Relaxed surfaces of Co3AlSi5 (Imm2)

Miller indices refer to the conventional cell with roughly a = 3.8 Å, b = 11.4 Å, c = 5.4 Å. A slab's termination, or an adsorbate's site, needn't be the most stable one. Unless it was free, the lattice is the bulk crystal's, which may come from another functional.

A (031) slab (4 Al, 12 Co and 20 Si atoms), relaxed in r2SCAN with the first 18 atoms held:
36
Lattice="3.7874 0 0 1.8937 9.8614 0 0 0 24.8953" pbc="T T F"
Si 3.787 2.203 10.11
Si 1.894 5.474 10.132
Al 3.787 8.76 10.115
Co 1.894 3.285 10.832
Co 3.787 0.065 10.94
Co 3.787 6.515 10.912
Si 1.894 7.665 11.644
Si 1.894 1.12 11.686
Si 3.787 4.358 11.673
Al 1.894 3.28 13.215
Si 3.787 6.584 13.209
Si 1.894 9.855 13.232
Co 1.894 7.666 13.932
Co 1.894 1.035 14.012
Co 3.787 4.446 14.039
Si 3.787 2.185 14.744
Si 1.894 5.501 14.786
Si 3.787 8.74 14.772
Al 3.788 4.379 7.087
Si 1.895 1.095 7.215
Si 1.895 7.67 7.189
Co 3.788 8.768 7.742
Co 3.789 2.13 7.855
Co 1.894 5.531 7.88
Si 1.894 3.284 8.52
Si 3.787 6.594 8.582
Si 1.894 9.835 8.582
Si 1.893 1.101 16.296
Si 3.788 4.384 16.312
Al 1.894 7.664 16.316
Co 3.787 2.197 17.039
Co 1.894 5.429 17.102
Co 3.787 8.816 17.107
Si 3.787 0.046 17.687
Si 1.892 3.251 17.676
Si 3.787 6.556 17.691

A (101) slab (4 Al, 12 Co and 20 Si atoms), relaxed in r2SCAN with the first 18 atoms held:
36
Lattice="6.5745 0 0 -3.2931 5.6904 0 0 0 24.8628" pbc="T T F"
Si 1.077 1.867 10.132
Si 4.366 3.806 10.104
Si 1.107 5.685 10.104
Co 5.444 1.938 10.867
Co 2.149 3.727 10.934
Co -1.049 5.682 10.867
Si 3.289 1.876 11.664
Si -0.024 3.787 11.664
Al 3.278 5.684 11.658
Si 2.176 0.007 13.199
Si -1.084 1.887 13.199
Si 2.167 3.758 13.226
Co 3.335 1.884 13.961
Co -0.04 3.83 13.961
Co 3.24 5.619 14.028
Al 1.087 1.885 14.752
Si 4.38 3.768 14.758
Si 1.067 5.678 14.758
Si 3.271 1.91 7.206
Si 0.015 3.788 7.206
Si 3.267 5.666 7.204
Co 4.356 0.041 7.795
Co 1.062 1.842 7.815
Co -2.147 3.791 7.795
Si 5.47 1.895 8.576
Al 2.184 3.786 8.576
Si -1.1 5.684 8.576
Si 3.26 1.901 16.304
Si 0.012 3.774 16.304
Si 3.263 5.658 16.325
Co 4.347 0.02 17.018
Co -2.16 3.773 17.018
Co 1.064 1.845 17.112
Si 5.46 1.881 17.647
Si -1.107 5.668 17.647
Al 2.184 3.787 17.807

A (051) slab (5 Al, 15 Co and 25 Si atoms), relaxed in r2SCAN with the first 18 atoms held:
45
Lattice="3.7874 0 0 1.8937 14.5761 0 0 0 24.8523" pbc="T T F"
Al 3.787 3.454 10.488
Si 1.894 9.12 10.849
Co 1.894 4.769 11.046
Si 1.894 0.246 11.204
Si 3.787 5.958 11.551
Co 3.787 1.43 11.745
Si 1.894 11.621 11.878
Si 1.894 2.709 12.216
Co 3.787 12.833 12.353
Al 3.787 8.394 12.585
Si 1.894 14.06 12.947
Co 1.894 9.709 13.143
Si 1.894 5.187 13.301
Si 3.787 10.898 13.648
Co 3.787 6.37 13.842
Si 3.787 1.986 13.975
Si 1.894 7.65 14.313
Co 1.894 3.197 14.45
Si 3.789 4.969 7.193
Co 1.895 6.233 7.577
Si 1.895 1.795 7.874
Si 3.789 7.371 8.099
Co 3.789 2.977 8.175
Al 1.895 13.097 8.474
Si 1.895 4.242 8.739
Co 3.788 14.402 8.99
Si 3.789 9.918 9.198
Si 3.788 1.021 9.446
Co 1.895 11.051 9.66
Si 1.895 6.691 9.803
Si 3.788 12.322 10.086
Co 3.788 7.897 10.276
Al 3.787 13.338 14.689
Si 3.786 4.409 15.056
Co 3.787 0.057 15.219
Si 1.893 10.124 15.385
Si 1.893 1.217 15.607
Co 3.787 11.312 15.924
Si 3.786 6.902 16.059
Si 1.892 12.551 16.253
Co 1.892 8.133 16.548
Al 1.892 3.61 16.791
Si 3.786 9.305 16.948
Co 3.786 5.004 17.285
Si 1.892 6.162 17.624

A (010) slab (6 Al, 18 Co and 30 Si atoms), relaxed in r2SCAN with the first 24 atoms held:
54
Lattice="3.7874 0 0 0 10.7339 0 0 0 31.1727" pbc="T T F"
Si 1.894 1.324 12.705
Si 1.894 4.029 12.736
Si 1.894 6.691 12.705
Si 1.894 9.396 12.736
Co 0 5.33 12.772
Co 0 10.696 12.772
Si 0 1.345 14.607
Co 1.894 2.646 14.572
Si 0 4.008 14.638
Si 0 6.712 14.607
Co 1.894 8.013 14.572
Si 0 9.375 14.638
Co 0 0.079 16.52
Si 1.894 1.372 16.52
Al 1.894 4.018 16.52
Co 0 5.446 16.52
Si 1.894 6.739 16.52
Al 1.894 9.385 16.52
Si 0 1.345 18.432
Si 0 4.008 18.401
Si 0 6.712 18.432
Si 0 9.375 18.401
Co 1.894 2.646 18.467
Co 1.894 8.013 18.467
Co 1.894 2.689 7.092
Si 0 1.391 7.212
Si 0 3.964 7.182
Si 1.894 1.343 8.933
Si 1.894 4.046 8.922
Co 0 5.385 8.891
Co 0 10.665 8.877
Si 1.894 6.633 9.007
Si 1.894 9.477 8.976
Al 0 1.328 10.803
Co 1.894 2.768 10.823
Si 0 4.067 10.796
Al 0 6.721 10.846
Co 1.894 8.128 10.808
Si 0 9.417 10.842
Si 1.894 1.272 20.309
Si 1.894 4.08 20.265
Co 0 5.351 20.268
Si 1.894 9.385 20.301
Co 0 10.687 20.271
Si 1.894 6.711 20.368
Co 1.894 2.761 22.099
Si 0 9.346 22.122
Al 0 1.323 22.243
Si 0 4.045 22.204
Al 0 6.697 22.243
Co 1.894 8.123 22.229
Si 1.894 4.054 23.915
Si 1.894 6.633 23.975
Co 0 5.301 24.145
